Relaxed structures from a DFT study of Sn at the (11-21)[1-100] symmetric tilt grain boundary in hcp Ru

They can include metastable forms and reference structures, such as a clean host or a free molecule. Learned potentials proposed many of the starting structures, and made any amorphous part.

A bicrystal and its third vector (Ru159Sn), relaxed in r2SCAN:
160
Lattice="9.3673 0 0.003 -4.6836 8.9433 0.0098 0.0083 0.0326 25.9236" pbc="T T T"
Ru 1.06 0.332 0.711
Ru 5.744 0.332 0.71
Ru -1.281 4.802 0.708
Ru 3.399 4.803 0.713
Ru 0.164 2.762 1.36
Ru 4.845 2.763 1.359
Ru -2.177 7.233 1.36
Ru 2.507 7.233 1.36
Ru 3.35 0.754 1.946
Ru 8.035 0.753 1.943
Ru 1.009 5.227 1.944
Ru 5.691 5.228 1.943
Ru 2.493 3.176 2.605
Ru 7.178 3.178 2.603
Ru 4.836 7.65 2.605
Ru 0.152 7.65 2.605
Ru 0.98 1.142 3.254
Ru 5.662 1.143 3.255
Ru -1.362 5.613 3.254
Ru 3.321 5.613 3.253
Ru 0.191 3.597 3.889
Ru 4.876 3.6 3.887
Ru -2.15 8.07 3.886
Ru 2.533 8.071 3.886
Ru 3.312 1.568 4.539
Ru 7.995 1.569 4.536
Ru 0.969 6.04 4.539
Ru 5.654 6.041 4.54
Ru 2.531 4.011 5.189
Ru 7.216 4.009 5.187
Ru 0.189 8.481 5.19
Ru 4.871 8.483 5.191
Ru 0.972 1.982 5.832
Ru 5.654 1.981 5.832
Ru -1.371 6.452 5.834
Ru 3.312 6.451 5.836
Ru 0.187 4.42 6.473
Ru 4.868 4.416 6.478
Ru -2.158 8.895 6.484
Ru 2.529 8.893 6.485
Ru 3.314 2.387 7.108
Ru 7.995 2.388 7.123
Ru 0.971 6.853 7.114
Ru 5.655 6.855 7.11
Ru 0.189 0.352 7.749
Ru 4.868 0.345 7.754
Ru -2.155 4.833 7.756
Ru 2.529 4.824 7.759
Ru 0.969 2.795 8.404
Ru 5.658 2.792 8.401
Ru -1.372 7.273 8.402
Ru 3.311 7.256 8.405
Ru 7.218 0.749 9.055
Ru 2.535 0.762 9.064
Ru 0.188 5.236 9.056
Ru 4.877 5.242 9.052
Ru -1.372 3.189 9.65
Ru 3.332 3.205 9.729
Ru -3.723 7.698 9.696
Ru 0.974 7.69 9.684
Ru 0.169 1.19 10.33
Ru 4.859 1.172 10.335
Ru -2.192 5.704 10.326
Ru 2.502 5.664 10.349
Ru 1.045 3.596 10.96
Ru 5.637 3.586 10.957
Ru -1.34 8.075 11.026
Ru 3.361 8.075 11
Ru 4.857 6.033 11.625
Ru 0.217 6.105 11.588
Ru 7.186 1.511 11.678
Ru 2.508 1.569 11.66
Ru 3.357 4.043 12.243
Ru -3.689 8.529 12.205
Ru 1.009 8.506 12.239
Sn -1.27 4.05 12.293
Ru 0.133 1.906 12.922
Ru 4.763 1.95 12.902
Ru 2.39 6.441 12.96
Ru -2.389 6.523 13.016
Ru 5.878 4.181 13.647
Ru 1.35 4.176 13.721
Ru -1.03 8.671 13.694
Ru 3.617 8.655 13.672
Ru 6.878 1.775 14.345
Ru -0.134 6.235 14.298
Ru 4.558 6.262 14.323
Ru 2.212 1.771 14.362
Ru 3.683 3.792 14.928
Ru -3.331 8.246 14.924
Ru 1.34 8.254 14.92
Ru -0.98 3.773 14.98
Ru -0.136 1.344 15.581
Ru 4.553 1.355 15.588
Ru -2.485 5.827 15.576
Ru 2.183 5.834 15.596
Ru 1.364 3.392 16.24
Ru 6.061 3.394 16.233
Ru -0.962 7.866 16.222
Ru 3.719 7.864 16.228
Ru 2.166 0.936 16.869
Ru 6.851 0.939 16.866
Ru -0.174 5.426 16.874
Ru 4.507 5.407 16.862
Ru -0.954 2.971 17.514
Ru 3.733 2.971 17.525
Ru -3.296 7.433 17.511
Ru 1.387 7.438 17.52
Ru -0.173 0.524 18.169
Ru 4.509 0.526 18.168
Ru -2.518 4.997 18.175
Ru 2.169 4.996 18.172
Ru 1.387 2.555 18.82
Ru 6.069 2.554 18.813
Ru -0.958 7.028 18.818
Ru 3.729 7.027 18.816
Ru 2.171 0.116 19.457
Ru 6.857 0.118 19.455
Ru -0.171 4.587 19.457
Ru 4.513 4.59 19.457
Ru -0.957 2.15 20.096
Ru 3.726 2.152 20.092
Ru -3.301 6.623 20.09
Ru 1.384 6.626 20.091
Ru 2.168 4.186 20.735
Ru 6.853 4.184 20.732
Ru -0.173 8.656 20.734
Ru 4.511 8.656 20.732
Ru 1.386 1.742 21.381
Ru 6.07 1.744 21.381
Ru -0.955 6.215 21.382
Ru 3.728 6.215 21.382
Ru -0.175 3.776 22.037
Ru 4.508 3.772 22.036
Ru -2.517 8.246 22.035
Ru 2.166 8.247 22.035
Ru 3.728 1.326 22.681
Ru 8.413 1.325 22.678
Ru 1.388 5.797 22.68
Ru 6.07 5.797 22.68
Ru 2.189 3.344 23.317
Ru 6.873 3.344 23.315
Ru -0.153 7.815 23.316
Ru 4.531 7.815 23.317
Ru 1.344 0.921 23.976
Ru 6.027 0.921 23.974
Ru -0.999 5.393 23.975
Ru 3.686 5.394 23.974
Ru -0.143 2.953 24.608
Ru 4.541 2.954 24.608
Ru -2.483 7.426 24.609
Ru 2.2 7.425 24.609
Ru 3.686 0.495 25.197
Ru 8.366 0.496 25.199
Ru 1.343 4.967 25.197
Ru 6.03 4.968 25.194
Ru 2.301 2.555 25.894
Ru 6.981 2.556 25.893
Ru -0.044 7.028 25.892
Ru 4.64 7.027 25.892

A bicrystal and its third vector (Ru79Sn), relaxed in r2SCAN:
80
Lattice="7.0255 -4.4716 0.0104 2.3418 4.4716 -0.0012 0.0256 -0.0201 25.9604" pbc="T T T"
Ru 1.084 0.305 0.699
Ru 5.774 0.304 0.693
Ru 7.189 -1.759 1.378
Ru 4.848 2.713 1.367
Ru 3.351 0.707 1.947
Ru 8.038 0.704 1.948
Ru 4.837 -1.334 2.599
Ru 2.496 3.135 2.601
Ru 0.99 1.093 3.255
Ru 5.673 1.094 3.257
Ru 2.539 -0.918 3.887
Ru 7.22 -0.921 3.899
Ru 5.658 -2.948 4.537
Ru 3.318 1.524 4.54
Ru 4.881 -0.509 5.187
Ru 2.536 3.967 5.19
Ru 8.003 -2.535 5.845
Ru 5.659 1.935 5.833
Ru 2.531 -0.096 6.477
Ru 7.219 -0.094 6.475
Ru 5.659 -2.131 7.125
Ru 3.322 2.342 7.107
Ru 0.194 0.307 7.754
Ru 4.873 0.31 7.756
Ru 3.321 -1.718 8.401
Ru 8 -1.727 8.417
Ru 2.543 0.719 9.059
Ru 7.221 0.711 9.058
Ru 5.67 -1.316 9.656
Ru 3.326 3.177 9.722
Ru 4.84 1.158 10.321
Ru 7.194 -3.327 10.357
Ru 3.297 -0.945 10.993
Ru 8.079 -0.925 10.981
Ru 4.915 -2.919 11.629
Ru 2.526 1.506 11.649
Ru 1.014 -0.468 12.232
Sn 5.784 -0.464 12.331
Ru 7.164 -2.621 12.982
Ru 4.666 1.985 13.005
Ru 3.589 -0.328 13.685
Ru 8.4 -0.363 13.759
Ru 4.579 -2.771 14.337
Ru 2.262 1.728 14.377
Ru 6.072 -0.763 15.024
Ru 1.379 -0.746 14.962
Ru 6.899 -3.181 15.641
Ru 4.579 1.292 15.612
Ru 3.754 -1.14 16.254
Ru 8.424 -1.144 16.281
Ru 2.199 0.873 16.898
Ru 6.886 0.893 16.906
Ru 6.104 -1.561 17.562
Ru 3.768 2.902 17.551
Ru 6.886 -4.009 18.216
Ru 4.537 0.464 18.205
Ru 3.757 -1.979 18.849
Ru 1.421 2.495 18.855
Ru 2.202 0.055 19.493
Ru 6.886 0.055 19.492
Ru 6.099 -2.381 20.142
Ru 3.755 2.089 20.126
Ru 4.543 -0.35 20.769
Ru 2.201 4.123 20.769
Ru 1.417 1.681 21.415
Ru 6.101 1.682 21.415
Ru 2.197 -0.762 22.07
Ru 6.881 -0.757 22.08
Ru 6.105 -3.205 22.718
Ru 3.76 1.267 22.718
Ru 4.555 -1.191 23.351
Ru 2.214 3.281 23.353
Ru 1.377 0.853 24.006
Ru 6.058 0.853 24.006
Ru 6.916 -1.578 24.664
Ru 4.574 2.893 24.655
Ru 3.727 0.43 25.235
Ru 8.407 0.432 25.237
Ru 4.627 -1.954 25.912
Ru 2.284 2.516 25.91
